Relaxed surfaces of Ge2Te3 (R-3m)

Miller indices refer to the conventional cell with roughly a = 4.0 Å, c = 30.3 Å. A slab's termination, or an adsorbate's site, needn't be the most stable one. Unless it was free, the lattice is the bulk crystal's, which may come from another functional.

A (01-18) slab (12 Ge and 18 Te atoms), relaxed in r2SCAN+rVV10 with the first 10 atoms held:
30
Lattice="3.9714 0 0 0 13.6365 0 0 0 28.2329" pbc="T T F"
Te 0 0.288 12.22
Ge 1.986 2.226 12.432
Te 0 4.384 12.844
Ge 1.986 6.542 13.256
Te 0 8.479 13.467
Te 1.986 11.612 14.766
Ge 0 13.549 14.977
Te 1.986 2.07 15.389
Ge 0 4.228 15.801
Te 1.986 6.165 16.013
Te 0 5.513 6.845
Ge 1.986 7.321 7.373
Te 0 10.344 7.416
Te 0 0.5 8.401
Ge 1.986 11.817 8.458
Te 1.986 2.42 9.39
Ge 0 4.804 9.604
Te 1.986 6.687 10.078
Ge 0 9.108 10.792
Te 1.986 10.998 11.045
Te 0 9.093 17.188
Ge 1.986 10.982 17.441
Te 0 13.403 18.155
Ge 1.986 1.65 18.629
Te 0 4.034 18.843
Te 1.986 5.954 19.832
Ge 0 8.273 19.775
Te 1.986 9.746 20.817
Ge 0 12.769 20.86
Te 1.986 0.941 21.388

A (11-26) slab (24 Ge and 36 Te atoms), relaxed in r2SCAN+rVV10:
60
Lattice="11.0844 0 0 -2.8458 13.4599 0 0 0 25.3466" pbc="T T F"
Te 10.077 1.084 6.625
Ge 1.07 2.587 7.48
Te 6.378 4.945 7.577
Te 4.844 11.41 7.566
Ge -0.081 9.444 7.694
Te 3.745 5.573 7.887
Te 1.197 11.779 8.249
Te 10.09 4.12 8.262
Ge 7.291 7.481 8.359
Ge 8.469 0.233 8.452
Te 8.679 10.488 8.741
Te 6.178 1.36 9.308
Te 4.752 7.995 9.355
Ge -0.809 12.326 9.757
Te 2 1.538 9.885
Ge -0.315 5.924 9.992
Te 0.92 8.221 9.98
Ge 5.389 10.625 10.084
Ge 7.027 3.882 10.224
Te 6.759 12.966 10.72
Te 8.278 6.577 10.763
Te 4.622 4.423 11.396
Ge -0.244 2.198 11.518
Ge -1.595 9.148 11.477
Te 3.126 11.154 11.455
Ge 6.897 0.382 11.825
Ge 5.402 7.04 11.903
Te 0.842 4.747 12.057
Te -0.406 11.549 12.273
Te 8.13 2.901 12.688
Te 6.925 9.656 12.658
Te 4.376 1.008 13.073
Te 3.128 7.811 13.29
Ge 9.653 5.517 13.444
Ge 8.157 12.175 13.521
Ge 4.213 10.359 13.828
Te 0.844 1.403 13.892
Ge 5.565 3.409 13.87
Te -0.652 8.134 13.951
Te 6.776 5.981 14.584
Te 5.449 13.052 14.626
Ge 8.028 8.676 15.122
Ge 9.666 1.932 15.262
Te 3.05 4.336 15.366
Ge 4.285 6.633 15.355
Te 1.97 11.019 15.462
Ge 4.779 0.231 15.59
Te -0.783 4.562 15.992
Te -2.209 11.197 16.039
Te 6.375 2.069 16.606
Ge 6.586 12.324 16.895
Ge 7.764 5.076 16.988
Te 2.773 0.778 17.098
Te 4.964 8.437 17.084
Te 0.225 6.985 17.46
Ge 4.051 3.113 17.653
Te 10.21 1.147 17.78
Te 8.677 7.612 17.77
Ge 2.9 9.97 17.867
Te 4.978 11.473 18.722

A (01-15) slab (10 Ge and 15 Te atoms), relaxed in r2SCAN+rVV10:
25
Lattice="3.9714 0 0 1.9857 11.6058 0 0 0 26.8018" pbc="T T F"
Te 1.986 8.694 6.901
Te 1.985 4.848 7.113
Te 1.984 0.931 7.427
Ge 3.972 7.041 7.588
Ge 3.971 2.892 7.763
Ge 1.984 0.779 10.198
Te 3.97 7.156 10.253
Te 3.97 2.961 10.413
Ge 1.986 5.181 10.384
Te 1.985 10.412 10.388
Ge 1.985 10.85 13.058
Te 1.986 5.435 13.167
Te 1.986 1.413 13.401
Te 3.971 8.997 13.635
Ge 3.972 3.582 13.743
Te 3.972 4.02 16.414
Ge 3.971 9.251 16.418
Te 1.987 11.471 16.389
Te 1.987 7.277 16.548
Ge 1.987 2.048 16.604
Ge 1.986 11.541 19.039
Ge 1.986 7.392 19.214
Te 1.987 1.895 19.375
Te 3.972 9.584 19.689
Te 3.971 5.739 19.901
